Relaxed point defects in Cd2SiP4O14 (C2/c)

Each is one defect in a periodic cell, named by the atoms that it adds and removes. Nearby atoms may have rearranged, and its site needn't be the most stable one. Unless it was free, the lattice is the bulk crystal's, which may come from another functional.

Po in place of one Cd atom (Cd11O84P24PoSi6, charge +2), loosely relaxed in r2SCAN:
126
Lattice="8.6604 -7.7571 -0.0066 8.6604 7.7571 -0.0066 -2.8938 0 12.2062" pbc="T T T"
O 1.446 -1.095 0.132
O 10.158 -3.636 0.155
O 10.156 1.466 0.168
O 5.017 -2.617 0.612
O 13.758 -0.022 0.596
O 5.035 2.435 0.638
P 6.118 -1.709 1.043
P 14.847 0.921 1.036
P 6.147 3.427 1.072
O 10.609 -0.721 1.393
O 1.921 1.936 1.351
O 10.651 4.503 1.377
P 10.287 5.919 1.531
O 5.791 -5.505 1.565
P 10.305 -4.341 1.557
Cd 12.55 -1.721 1.597
O 5.657 -0.345 1.552
P 10.325 0.724 1.571
Po 3.831 0.83 1.588
Cd 12.525 3.322 1.613
O 5.692 4.726 1.587
O 8.874 -4.184 2.131
O 7.011 -2.318 2.138
O 15.759 0.219 2.08
O 8.872 0.882 2.136
O 7.042 2.71 2.097
O 8.873 6.076 2.128
O 2.639 -0.971 2.33
O 11.353 -3.641 2.379
O 11.309 1.524 2.401
Si 7.914 -3.275 3.073
Si 7.959 1.813 3.074
Si 7.935 7.025 3.058
O 4.593 1.549 3.633
O 4.555 -3.632 3.694
O 13.215 -1.047 3.704
O 6.995 -4.246 3.963
O 8.783 -2.337 4.026
O 0.198 0.171 4.002
O 6.999 0.874 3.98
O 8.797 2.772 4.025
O 6.995 6.082 3.956
O 1.58 2.163 4.408
P 5.545 -4.428 4.529
O 10.094 -0.301 4.529
P 5.552 0.715 4.522
Cd 12.014 0.805 4.514
O 10.097 4.81 4.481
P 5.55 5.919 4.535
Cd 3.333 -1.879 4.578
O 5.206 -0.717 4.614
Cd 3.331 3.494 4.561
O 13.927 1.885 4.691
O 5.271 4.47 4.706
P 1.128 0.885 5.018
P 9.698 -1.624 5.064
P 9.717 3.49 5.053
O 10.792 -2.566 5.497
O 2.195 -0.064 5.494
O 10.822 2.575 5.499
O 5.702 -3.687 5.933
O 14.383 -1.106 5.933
O 5.641 1.446 5.908
O 0.108 1.152 6.214
O 8.692 -1.45 6.29
O 8.7 3.687 6.269
O 12.293 0.043 6.719
O 3.585 2.638 6.709
O 3.618 -2.563 6.752
P 4.713 -3.507 7.181
P 13.374 -0.905 7.162
P 4.654 1.686 7.165
O 9.199 -4.464 7.499
O 0.486 -1.888 7.492
O 9.154 0.731 7.51
P 8.889 -5.905 7.632
O 4.316 -4.83 7.713
Cd 11.059 -3.316 7.699
O 12.969 -2.226 7.702
Cd 2.396 -0.844 7.722
P 8.863 -0.709 7.7
O 4.244 0.382 7.732
Cd 11.078 1.781 7.708
P 8.868 4.424 7.677
O 5.624 2.389 8.147
O 7.428 -6.067 8.162
O 5.645 -2.799 8.198
O 14.309 -0.223 8.202
O 7.413 -0.874 8.262
O 7.43 4.259 8.265
O 9.855 -1.512 8.518
O 1.181 1.015 8.475
O 9.87 3.634 8.494
Si 6.5 -6.979 9.114
Si 6.491 3.29 9.148
Si 6.501 -1.851 9.163
O 3.096 -1.568 9.828
O 11.801 1.053 9.803
O 3.113 3.645 9.775
O 5.578 -6.05 10.051
O 7.415 -2.789 10.092
O 5.54 -0.939 10.096
O -1.232 -0.093 10.122
O 7.35 2.333 10.099
O 5.554 4.205 10.102
Cd 1.953 1.824 10.421
P 4.132 -5.906 10.631
Cd 1.91 -3.453 10.577
O 0.102 -2.129 10.618
P 4.089 -0.764 10.633
Cd 10.612 -0.789 10.589
O 8.712 0.344 10.639
P 4.105 4.399 10.637
O 8.712 -4.83 10.682
O 3.838 -4.467 10.839
O 3.774 0.674 10.84
O 12.499 -1.926 10.879
P 8.317 -3.473 11.146
P 8.278 1.664 11.149
P -0.407 -0.862 11.153
O 9.409 -2.552 11.607
O 9.336 2.641 11.599
O 0.662 0.106 11.729
O 12.976 1.098 12.024
O 4.204 3.579 12.025
O 4.246 -1.476 12.071

Po in place of one Cd atom (Cd11O84P24PoSi6), loosely relaxed in r2SCAN:
126
Lattice="8.6604 -7.7571 -0.0066 8.6604 7.7571 -0.0066 -2.8938 0 12.2062" pbc="T T T"
O 10.127 -3.466 0.071
O 10.182 1.469 0.152
O 9.911 6.369 0.164
O 5.099 -2.637 0.581
O 13.719 0.007 0.583
Po 4.044 1.066 0.946
P 6.192 -1.68 0.953
O 10.631 -5.68 1.129
P 14.814 0.923 1.052
P 6.285 3.798 1.318
P 10.287 -4.257 1.442
O 10.582 -0.695 1.404
O 5.792 -0.292 1.359
O 5.065 2.956 1.548
O 10.471 4.275 1.465
Cd 12.56 -1.719 1.604
P 10.322 0.756 1.574
O 14.419 2.255 1.572
Cd 12.497 3.381 1.592
O 6.054 5.234 1.58
P 10.2 5.729 1.623
O 8.835 -4.196 2.008
O 7.076 -2.254 2.083
O 15.733 0.216 2.088
O 8.871 0.99 2.12
O 7.437 3.198 2.174
O 8.785 5.955 2.237
O 11.241 -3.513 2.341
O 2.578 -1.206 2.328
O 11.333 1.53 2.395
Si 7.931 -3.275 2.993
Si 8.036 1.997 3.075
Si 7.9 7.01 3.072
O 4.557 -3.612 3.665
O 13.186 -1.005 3.712
O 6.996 -4.236 3.877
O 6.941 1.122 3.857
O 4.457 1.529 3.851
O 8.833 -2.401 3.977
O 0.165 0.199 3.987
O 8.987 2.701 4.139
O 6.968 6.167 4.073
Cd 3.433 -1.682 4.405
O 10.155 -0.364 4.443
Cd 3.331 3.371 4.424
O 10.084 -5.513 4.518
P 5.557 -4.421 4.465
P 14.161 -1.827 4.528
P 5.562 0.801 4.536
Cd 12.001 0.848 4.514
O 13.942 1.888 4.624
O 5.242 4.471 4.603
O 10.202 4.848 4.572
O 5.412 -0.678 4.65
P 9.758 -1.68 4.995
P 1.068 0.897 5.033
P 9.841 3.526 5.131
O 10.838 -2.625 5.452
O 2.168 -0.034 5.467
O 10.956 2.633 5.606
O 5.75 -3.716 5.877
O 14.271 -1.178 5.974
O 5.788 1.466 5.98
O 8.75 -1.468 6.216
O 0.06 1.037 6.281
O 8.775 3.714 6.311
O 3.7 -2.52 6.664
O 12.191 0.012 6.701
O 3.649 2.628 6.679
P 4.76 -3.485 7.114
P 4.709 1.668 7.149
P 13.264 -0.927 7.179
O 9.231 0.73 7.417
O 9.111 -4.538 7.51
Cd 11.016 -3.435 7.643
O 0.468 -1.895 7.635
Cd 2.42 -0.857 7.647
P 8.913 -0.703 7.611
O 4.277 0.339 7.647
O 4.346 -4.785 7.694
P 0.227 1.762 7.692
P 8.853 4.406 7.741
O 12.862 -2.222 7.779
Cd 11.123 1.808 7.762
O 5.744 -2.806 8.112
O 7.44 -0.812 8.131
O 14.197 -0.18 8.165
O 5.582 2.34 8.242
O 7.38 4.195 8.231
O 7.48 -6.245 8.305
O 9.864 -1.523 8.458
O 1.275 1.012 8.491
O 9.841 3.599 8.559
Si 6.555 -1.798 9.047
Si 6.465 -7.13 9.183
Si 6.475 3.261 9.197
O 3.077 3.616 9.746
O 3.119 -1.604 9.754
O 11.824 1.01 9.806
O 7.527 -2.613 10.018
O 5.564 -0.936 9.972
O 5.597 -6.12 10.1
O -1.464 -0.452 10.133
O 7.405 2.318 10.092
O 5.516 4.111 10.192
P 4.127 -0.793 10.545
Cd 1.927 1.808 10.528
P 4.139 -5.933 10.642
O 8.624 -4.748 10.582
Cd 1.882 -3.405 10.604
Cd 10.614 -0.817 10.565
O 8.719 0.312 10.622
O 8.395 5.152 10.614
P 4.038 4.359 10.651
O 3.832 -4.492 10.796
O 12.49 -1.944 10.827
O 3.842 0.642 10.751
P 8.318 -3.393 11.089
P 8.316 1.639 11.146
P -0.634 -1.275 11.16
O 9.47 -2.566 11.61
O 0.544 -0.451 11.607
O 9.405 2.575 11.599
O 4.321 -1.557 11.95
O 12.955 1.102 12.048
O 3.98 3.571 12.053

Po in place of one Cd atom (Cd11O84P24PoSi6, charge -2), loosely relaxed in r2SCAN:
126
Lattice="8.6604 -7.7571 -0.0066 8.6604 7.7571 -0.0066 -2.8938 0 12.2062" pbc="T T T"
O 10.005 -3.403 0.054
O 10.153 6.27 0.082
O 10.164 1.516 0.157
O 5.383 -2.83 0.592
O 13.748 -0.183 0.649
O 10.269 -5.7 1.023
P 6.201 -1.638 0.976
P 14.778 0.822 1.106
Po 3.7 1.031 1.084
O 5.591 -0.334 1.328
P 10.088 -4.274 1.391
O 10.505 -0.643 1.416
O 10.014 4.129 1.394
P 6.639 4.268 1.407
P 10.356 5.569 1.528
Cd 12.364 -1.768 1.628
P 10.28 0.816 1.573
O 14.268 2.125 1.592
Cd 12.452 3.497 1.628
O 7.455 5.531 1.581
O 5.2 4.403 1.691
O 8.64 -4.103 1.946
O 3.107 -1.988 2.045
O 15.752 0.221 2.14
O 8.825 1.038 2.104
O 7.105 -2.024 2.198
O 11.066 -3.615 2.335
O 7.216 3.114 2.264
O 11.3 1.569 2.403
O 9.464 6.497 2.4
Si 7.896 6.748 2.881
Si 7.872 -3.175 3.017
Si 7.968 1.975 3.105
O 4.507 -3.679 3.749
O 13.242 -1.051 3.677
O 6.954 -4.151 3.904
O 6.933 1.035 3.896
O 8.86 -2.423 4.017
O 4.44 1.467 3.992
O 6.952 5.87 3.955
O -0.197 0.002 4.174
O 8.956 2.638 4.169
Cd 3.436 -1.642 4.317
O 1.287 2.031 4.404
Cd 3.198 3.23 4.406
O 10.32 4.711 4.356
P 5.555 -4.412 4.542
O 10.257 -0.433 4.465
Cd 12.113 0.803 4.455
P 5.507 5.827 4.514
P 5.574 0.773 4.651
O 5.077 4.428 4.722
O 5.412 -0.708 4.802
O 14.02 1.892 4.752
P 9.797 -1.722 5.03
P 0.875 0.721 4.989
P 9.935 3.466 5.042
O 2.015 -0.195 5.41
O 10.824 -2.71 5.506
O 11.024 2.548 5.533
O 5.737 -3.655 5.936
O 14.361 -1.19 5.921
O 5.875 1.489 6.05
O 8.773 -1.446 6.23
O 0.037 1.002 6.349
O 8.975 3.793 6.251
O 3.601 -2.497 6.612
O 12.322 0.051 6.686
O 3.692 2.638 6.718
P 4.715 -3.361 7.13
P 13.362 -0.938 7.138
P 4.811 1.759 7.244
O 9.333 0.738 7.395
O 9.138 -4.53 7.473
P 8.964 -0.678 7.617
Cd 11.08 -3.489 7.725
O 12.907 -2.218 7.724
O 0.533 -1.879 7.704
Cd 2.476 -0.743 7.667
O 4.37 0.41 7.721
P 0.249 1.777 7.708
Cd 11.205 1.832 7.737
P 8.923 4.415 7.702
O 4.35 -4.637 7.796
O 7.427 4.103 7.986
O 5.634 -2.534 8.068
O 14.321 -0.244 8.147
O 7.498 -0.721 8.157
O 5.665 2.481 8.275
O 7.5 -6.185 8.359
O 9.888 -1.52 8.467
O 1.291 1.052 8.535
O 9.863 3.596 8.578
Si 6.524 -1.644 9.052
Si 6.538 -7.165 9.196
Si 6.562 3.531 9.291
O 3.318 -1.579 9.723
O 11.825 1.013 9.796
O 7.394 -2.623 9.96
O 2.766 3.656 9.955
O 5.611 -6.252 10.147
O 5.66 -0.731 10.055
O -1.303 -0.437 10.122
O 7.318 2.319 10.085
O 5.213 4.021 10.069
O 7.414 4.811 10.27
O 8.529 -4.693 10.589
Cd 2.072 -3.379 10.575
Cd 10.554 -0.792 10.586
P 4.182 -0.675 10.577
O 8.801 0.481 10.658
O 3.783 0.736 10.74
P 12.82 1.761 10.664
P 3.875 4.377 10.688
O 3.935 -4.539 10.811
O 12.402 -1.904 10.812
Cd 1.726 1.699 10.76
O 0.743 -1.616 10.911
P 7.926 6.083 10.872
P 8.198 -3.343 11.073
P 8.28 1.779 11.151
O 9.295 -2.443 11.574
O 9.287 2.808 11.616
O 4.373 -1.399 12.003
O 12.892 1.041 12.071
O 4.005 3.719 12.149

Po in place of one Cd atom (Cd11O84P24PoSi6, charge -1, atomic moments summing to 0.6 μB), loosely relaxed in r2SCAN:
126
Lattice="8.6604 -7.7571 -0.0066 8.6604 7.7571 -0.0066 -2.8938 0 12.2062" pbc="T T T"
O 10.052 -3.52 0.038
O 10.155 1.556 0.101
O 1.482 -1.089 0.176
O 5.033 2.763 0.539
O 5.079 -2.536 0.624
O 13.718 0 0.605
P 6.173 -1.567 1.013
P 6.159 3.609 1.043
P 14.767 0.974 1.069
O 10.377 4.365 1.23
O 10.643 -5.6 1.271
O 10.607 -0.602 1.332
O 5.863 -0.188 1.4
P 10.218 -4.18 1.471
P 10.299 0.833 1.516
P 10.203 5.817 1.52
Cd 12.514 -1.711 1.583
O 14.315 2.297 1.551
Cd 12.428 3.525 1.565
O 5.808 4.951 1.576
O 8.751 -4.17 2.001
O 8.839 0.995 2.045
O 7.043 -2.224 2.144
O 15.678 0.314 2.145
O 6.99 2.84 2.12
O 8.751 6.097 2.057
O 11.096 -3.325 2.338
O 2.559 -1.339 2.44
Po 3.732 1.241 2.395
O 11.264 1.636 2.367
Si 7.87 -3.272 3.027
Si 7.872 1.843 3.018
Si 7.88 7.039 3.036
O 4.492 -3.575 3.69
O 13.182 -1.026 3.691
O 6.915 -4.261 3.87
O 6.983 0.827 3.88
O 6.949 6.098 3.954
O 8.793 -2.497 4.072
O 4.665 -0.049 4.072
O 0.115 0.149 4.053
O 8.727 2.725 4.053
O 10.132 -0.457 4.436
Cd 11.935 0.799 4.444
Cd 3.375 3.293 4.385
P 5.482 -4.426 4.459
Cd 3.244 -1.776 4.513
P 14.168 -1.818 4.525
O 10.029 4.782 4.496
O 9.934 -5.479 4.585
O 13.838 1.888 4.587
O 5.23 4.507 4.759
P 5.945 0.205 4.869
P 9.789 -1.778 5.019
P 9.666 3.457 5.045
P 0.972 0.921 5.098
O 10.906 -2.703 5.415
O 2.102 0.023 5.535
O 10.784 2.544 5.475
O 6.422 -0.967 5.586
O 5.691 1.486 5.816
O 5.682 -3.763 5.891
O 14.347 -1.047 5.918
O 8.891 -1.593 6.32
O 8.687 3.647 6.297
O -0.029 1.051 6.351
O 3.64 -2.49 6.635
O 12.227 0.063 6.672
O 3.644 2.632 6.661
P 4.707 -3.445 7.107
P 13.332 -0.85 7.136
P 4.733 1.689 7.084
O 9.263 0.67 7.418
O 9.188 -4.494 7.494
O 0.553 -1.898 7.457
O 4.346 0.363 7.628
O 4.262 -4.715 7.731
Cd 11.113 -3.418 7.673
O 12.955 -2.166 7.706
Cd 2.426 -0.752 7.723
P 8.983 -0.766 7.662
P 0.215 1.832 7.729
Cd 11.097 1.819 7.716
P 8.888 4.432 7.675
O 5.67 -2.721 8.076
O 14.236 -0.085 8.138
O 5.674 2.406 8.099
O 7.529 -0.868 8.218
O 7.435 4.324 8.237
O 7.445 -6.048 8.338
O 9.955 -1.532 8.539
O 1.219 1.041 8.542
O 9.862 3.634 8.516
Si 6.547 -1.819 9.061
Si 6.507 3.331 9.108
Si 6.475 -7.019 9.184
O 3.179 -1.571 9.744
O 11.793 1.071 9.816
O 3.122 3.611 9.826
O 7.432 -2.803 9.959
O 5.611 -0.922 10.02
O 7.405 2.382 10.031
O 5.56 4.233 10.043
O 5.563 -6.068 10.12
O -1.39 -0.313 10.089
Cd 1.923 -3.325 10.617
P 4.159 -0.77 10.587
Cd 10.611 -0.786 10.603
O 8.736 0.399 10.611
P 4.121 4.422 10.621
O 8.625 5.457 10.644
P 4.108 -5.884 10.659
O 8.699 -4.781 10.656
O 3.859 0.672 10.75
Cd 1.896 1.73 10.732
O 3.819 -4.441 10.825
O 12.509 -1.885 10.778
P 8.281 -3.433 11.09
P -0.407 -0.942 11.139
P 8.309 1.726 11.111
O 0.682 0.002 11.481
O 9.334 -2.473 11.571
O 9.376 2.68 11.571
O 4.32 -1.534 11.977
O 12.916 1.153 12.071
O 4.328 3.74 12.056

Po in place of one Cd atom (Cd11O84P24PoSi6, charge +1, atomic moments summing to 0.7 μB), loosely relaxed in r2SCAN:
126
Lattice="8.6604 -7.7571 -0.0066 8.6604 7.7571 -0.0066 -2.8938 0 12.2062" pbc="T T T"
O 10.136 -3.602 0.145
O 1.564 -1.063 0.104
O 10.173 1.466 0.18
O 4.992 -2.591 0.607
O 13.743 -0.024 0.598
O 5.031 2.463 0.652
P 14.82 0.93 1.041
P 6.073 -1.661 1.062
P 6.144 3.422 1.1
O 10.47 -5.805 1.316
O 10.63 -0.715 1.405
O 10.618 4.498 1.353
P 10.258 -4.327 1.546
P 10.303 5.931 1.488
Cd 12.553 -1.757 1.591
O 5.619 -0.32 1.596
P 10.339 0.728 1.583
Po 3.723 0.853 1.597
O 14.418 2.258 1.564
Cd 12.511 3.369 1.62
O 5.715 4.729 1.629
O 8.827 -4.141 2.109
O 6.966 -2.296 2.15
O 15.735 0.243 2.092
O 7.05 2.688 2.108
O 8.87 6.126 2.053
O 8.894 0.885 2.156
O 11.317 -3.648 2.373
O 2.635 -1.006 2.355
O 11.325 1.537 2.401
Si 7.95 7.044 3.029
Si 7.884 -3.244 3.07
Si 7.988 1.831 3.096
O 4.55 -3.596 3.703
O 13.245 -1.011 3.659
O 4.784 1.757 3.851
O 6.984 -4.229 3.968
O 8.77 -2.326 4.024
O 0.209 0.191 3.98
O 8.865 2.851 3.957
O 7.02 6.108 3.952
O 7.122 0.903 4.097
O 1.55 2.202 4.446
P 5.535 -4.402 4.532
P 14.225 -1.797 4.507
O 10.124 -0.329 4.523
Cd 12.014 0.818 4.482
O 10.158 4.867 4.499
Cd 3.39 -1.767 4.563
P 5.655 0.812 4.642
Cd 3.382 3.443 4.553
O 5.255 -0.617 4.691
O 13.912 1.912 4.695
O 5.276 4.524 4.726
P 1.106 0.909 5.024
P 9.759 3.538 5.029
P 9.713 -1.647 5.06
O 10.787 -2.612 5.486
O 2.166 -0.037 5.517
O 10.839 2.596 5.482
O 5.698 -3.669 5.939
O 14.366 -1.037 5.902
O 5.813 1.425 6.101
O 0.059 1.157 6.209
O 8.718 3.714 6.229
O 8.71 -1.46 6.289
O 3.603 -2.557 6.742
O 12.204 0.016 6.651
O 3.658 2.606 6.735
P 13.324 -0.879 7.109
P 4.698 -3.494 7.178
P 4.7 1.644 7.241
O 9.172 -4.46 7.497
O 0.448 -1.901 7.539
O 9.165 0.713 7.523
P 8.882 -5.907 7.632
O 4.308 -4.822 7.707
Cd 11.084 -3.372 7.697
O 12.965 -2.209 7.661
Cd 2.375 -0.849 7.731
P 8.876 -0.729 7.7
O 4.25 0.323 7.739
Cd 11.078 1.781 7.691
P 8.844 4.401 7.666
O 14.195 -0.112 8.128
O 7.445 -6.097 8.213
O 5.627 -2.789 8.199
O 7.388 4.182 8.195
O 7.423 -0.892 8.26
O 5.557 2.322 8.338
O 1.217 1.034 8.434
O 9.868 -1.538 8.514
O 9.845 3.604 8.478
Si 6.476 -7.028 9.106
Si 6.503 -1.86 9.164
Si 6.487 3.297 9.2
O 3.124 -1.6 9.823
O 11.817 1.035 9.789
O 3.109 3.625 9.803
O -1.37 -0.347 9.989
O 5.599 -6.089 10.085
O 7.43 -2.814 10.062
O 5.558 -0.97 10.13
O 7.399 2.389 10.148
O 5.552 4.239 10.129
Cd 1.92 1.762 10.475
P 4.137 -5.918 10.626
Cd 1.895 -3.446 10.581
P 4.093 -0.772 10.635
Cd 10.602 -0.792 10.585
O 8.702 0.34 10.632
O 8.564 5.338 10.563
O 8.697 -4.847 10.712
P 4.093 4.393 10.662
O 3.838 -4.476 10.803
O 3.802 0.674 10.795
O 12.47 -1.93 10.891
P -0.397 -1.028 10.981
P 8.308 -3.481 11.147
O 0.771 -0.126 11.25
P 8.306 1.663 11.17
O 9.4 -2.554 11.6
O 9.398 2.59 11.634
O 12.952 1.109 12.033
O 4.216 -1.446 12.092
O 4.212 3.591 12.053

Po in place of one Cd atom (Cd11O84P24PoSi6, charge +2), loosely relaxed in HSE06:
126
Lattice="8.6604 -7.7571 -0.0066 8.6604 7.7571 -0.0066 -2.8938 0 12.2062" pbc="T T T"
O 1.456 -1.09 0.148
O 10.159 -3.649 0.158
O 10.156 1.459 0.176
O 5.039 -2.639 0.608
O 13.772 -0.035 0.594
O 5.054 2.408 0.638
P 6.13 -1.722 1.03
P 14.853 0.913 1.025
P 6.149 3.419 1.063
O 10.613 -0.707 1.415
O 1.926 1.949 1.366
O 10.67 4.524 1.404
O 5.645 -0.373 1.539
O 14.445 2.236 1.544
P 10.294 5.933 1.544
P 10.3 -4.334 1.564
Cd 12.548 -1.717 1.599
P 10.322 0.733 1.579
Po 3.841 0.831 1.592
Cd 12.529 3.318 1.616
O 5.67 4.707 1.571
O 8.876 -4.177 2.142
O 7.029 -2.314 2.123
O 15.777 0.225 2.062
O 8.875 0.897 2.144
O 7.051 2.716 2.084
O 8.887 6.094 2.145
O 2.648 -0.95 2.323
O 11.354 -3.643 2.376
O 11.302 1.533 2.403
Si 7.913 -3.268 3.075
Si 7.958 1.829 3.073
Si 7.933 7.038 3.059
O 4.597 1.547 3.618
O 4.55 -3.632 3.701
O 13.211 -1.033 3.7
O 6.981 6.094 3.939
O 6.984 -4.238 3.95
O 8.763 -2.329 4.039
O 0.174 0.182 4.022
O 6.995 0.889 3.969
O 8.779 2.791 4.032
O 1.582 2.154 4.419
P 5.544 -4.425 4.524
P 14.204 -1.827 4.515
O 10.107 -0.32 4.54
P 5.554 0.729 4.513
Cd 12.011 0.814 4.514
O 10.106 4.804 4.499
Cd 3.336 -1.871 4.583
O 5.201 -0.698 4.594
Cd 3.322 3.493 4.56
O 13.926 1.891 4.676
O 5.254 4.486 4.68
P 1.119 0.884 5.026
P 9.687 -1.631 5.073
P 9.707 3.491 5.06
O 10.764 -2.586 5.503
O 2.177 -0.069 5.495
O 10.796 2.565 5.503
O 5.706 -3.695 5.926
O 14.375 -1.11 5.92
O 5.639 1.448 5.9
O 0.117 1.159 6.228
O 8.692 -1.441 6.297
O 8.7 3.697 6.277
O 3.648 -2.552 6.746
O 12.311 0.052 6.716
O 3.607 2.657 6.704
P 4.726 -3.509 7.172
P 13.384 -0.899 7.152
P 4.664 1.697 7.155
O 9.215 -4.476 7.53
O 0.488 -1.894 7.508
O 9.158 0.719 7.534
P 8.895 -5.912 7.645
O 4.309 -4.823 7.696
Cd 11.067 -3.314 7.702
O 12.968 -2.213 7.69
Cd 2.404 -0.849 7.717
P 8.86 -0.717 7.707
O 4.241 0.399 7.717
Cd 11.079 1.778 7.709
P 8.869 4.423 7.683
O 5.639 2.387 8.135
O 7.442 -6.075 8.18
O 5.664 -2.818 8.189
O 14.33 -0.227 8.184
O 7.417 -0.89 8.272
O 7.443 4.247 8.283
O 9.849 -1.52 8.519
O 1.186 1.006 8.48
O 9.876 3.636 8.489
Si 6.501 -6.987 9.114
Si 6.491 3.281 9.15
Si 6.502 -1.869 9.163
O 3.104 -1.578 9.824
O 11.799 1.037 9.799
O 3.109 3.647 9.781
O 5.567 -6.062 10.037
O 7.398 -2.806 10.103
O 5.539 -0.957 10.09
O -1.249 -0.094 10.139
O 7.332 2.325 10.115
O 5.546 4.193 10.093
Cd 1.96 1.828 10.409
P 4.126 -5.919 10.618
Cd 1.904 -3.456 10.573
O 0.113 -2.112 10.633
P 4.092 -0.773 10.622
Cd 10.608 -0.795 10.589
P 4.106 4.394 10.634
O 8.726 -4.82 10.697
O 8.723 0.362 10.652
O 3.821 -4.485 10.813
O 3.769 0.66 10.813
O 12.498 -1.934 10.869
P 8.31 -3.473 11.153
P -0.415 -0.857 11.162
P 8.269 1.67 11.16
O 9.384 -2.539 11.612
O 9.312 2.659 11.604
O 0.642 0.116 11.743
O 12.968 1.099 12.01
O 4.198 3.58 12.019
O 4.245 -1.468 12.061

Po in place of one Cd atom (Cd11O84P24PoSi6, charge +1, atomic moments summing to 0.7 μB), loosely relaxed in HSE06:
126
Lattice="8.6604 -7.7571 -0.0066 8.6604 7.7571 -0.0066 -2.8938 0 12.2062" pbc="T T T"
O 1.567 -1.071 0.111
O 10.138 -3.623 0.155
O 10.173 1.459 0.19
O 5.024 -2.615 0.6
O 13.761 -0.034 0.595
O 5.057 2.448 0.644
P 14.828 0.928 1.027
P 6.087 -1.671 1.051
P 6.15 3.422 1.088
O 10.475 -5.801 1.352
O 10.628 -0.7 1.431
O 10.637 4.518 1.384
O 14.416 2.247 1.549
P 10.316 5.947 1.498
P 10.263 -4.325 1.56
Cd 12.548 -1.749 1.593
O 5.615 -0.34 1.577
P 10.334 0.739 1.595
Po 3.736 0.85 1.576
Cd 12.518 3.37 1.624
O 5.697 4.719 1.607
O 8.837 -4.128 2.122
O 6.987 -2.288 2.139
O 15.758 0.251 2.067
O 7.057 2.702 2.098
O 8.894 6.147 2.075
O 8.895 0.906 2.169
O 11.317 -3.637 2.375
O 2.645 -0.986 2.35
O 11.317 1.55 2.406
Si 7.954 7.062 3.026
Si 7.887 -3.234 3.073
Si 7.98 1.85 3.098
O 4.55 -3.598 3.713
O 13.242 -0.996 3.655
O 4.777 1.766 3.854
O 7.01 6.123 3.928
O 6.979 -4.219 3.957
O 8.751 -2.314 4.04
O 0.179 0.21 4.002
O 8.835 2.876 3.967
O 7.109 0.924 4.089
P 5.539 -4.401 4.528
P 14.223 -1.786 4.49
O 10.138 -0.345 4.54
Cd 12.012 0.828 4.481
O 1.553 2.197 4.46
O 10.162 4.86 4.518
Cd 3.389 -1.768 4.568
P 5.646 0.821 4.633
Cd 3.379 3.446 4.556
O 5.244 -0.604 4.663
O 13.916 1.917 4.682
O 5.271 4.539 4.697
P 1.096 0.912 5.034
P 9.742 3.54 5.038
P 9.704 -1.651 5.071
O 10.76 -2.629 5.497
O 2.142 -0.046 5.518
O 10.806 2.584 5.484
O 5.707 -3.682 5.935
O 14.367 -1.042 5.885
O 5.8 1.413 6.094
O 0.066 1.171 6.222
O 8.708 3.721 6.236
O 8.709 -1.449 6.297
O 12.23 0.028 6.645
O 3.635 -2.547 6.737
O 3.678 2.622 6.737
P 13.34 -0.874 7.096
P 4.712 -3.499 7.17
P 4.702 1.645 7.234
O 9.186 -4.469 7.528
O 9.165 0.7 7.548
P 8.892 -5.912 7.645
O 12.97 -2.195 7.647
O 0.442 -1.909 7.552
O 4.299 -4.818 7.687
Cd 11.092 -3.366 7.704
Cd 2.376 -0.863 7.731
P 8.873 -0.738 7.711
O 4.235 0.333 7.728
Cd 11.074 1.778 7.69
P 8.839 4.397 7.671
O 14.227 -0.119 8.105
O 7.463 -6.107 8.23
O 5.646 -2.814 8.193
O 7.391 4.167 8.203
O 7.427 -0.914 8.272
O 5.575 2.305 8.326
O 1.226 1.021 8.432
O 9.864 -1.546 8.516
O 9.845 3.603 8.47
Si 6.479 -7.036 9.106
Si 6.504 -1.883 9.167
Si 6.486 3.282 9.2
O 3.128 -1.612 9.825
O 11.814 1.021 9.78
O 3.106 3.626 9.804
O -1.393 -0.352 10.007
O 5.585 -6.096 10.064
O 7.409 -2.84 10.079
O 5.556 -0.991 10.122
O 5.542 4.222 10.116
O 7.385 2.382 10.162
Cd 1.926 1.753 10.461
P 4.129 -5.927 10.608
Cd 1.884 -3.448 10.577
P 4.097 -0.784 10.628
Cd 10.6 -0.798 10.586
O 8.713 0.355 10.647
O 8.564 5.35 10.571
O 8.718 -4.837 10.727
P 4.093 4.388 10.656
O 3.821 -4.49 10.773
O 3.805 0.659 10.77
O 12.472 -1.938 10.878
P -0.406 -1.023 10.989
P 8.301 -3.485 11.161
O 0.751 -0.114 11.248
P 8.298 1.668 11.182
O 9.371 -2.537 11.607
O 9.373 2.608 11.642
O 12.943 1.114 12.014
O 4.212 3.596 12.045
O 4.221 -1.439 12.085
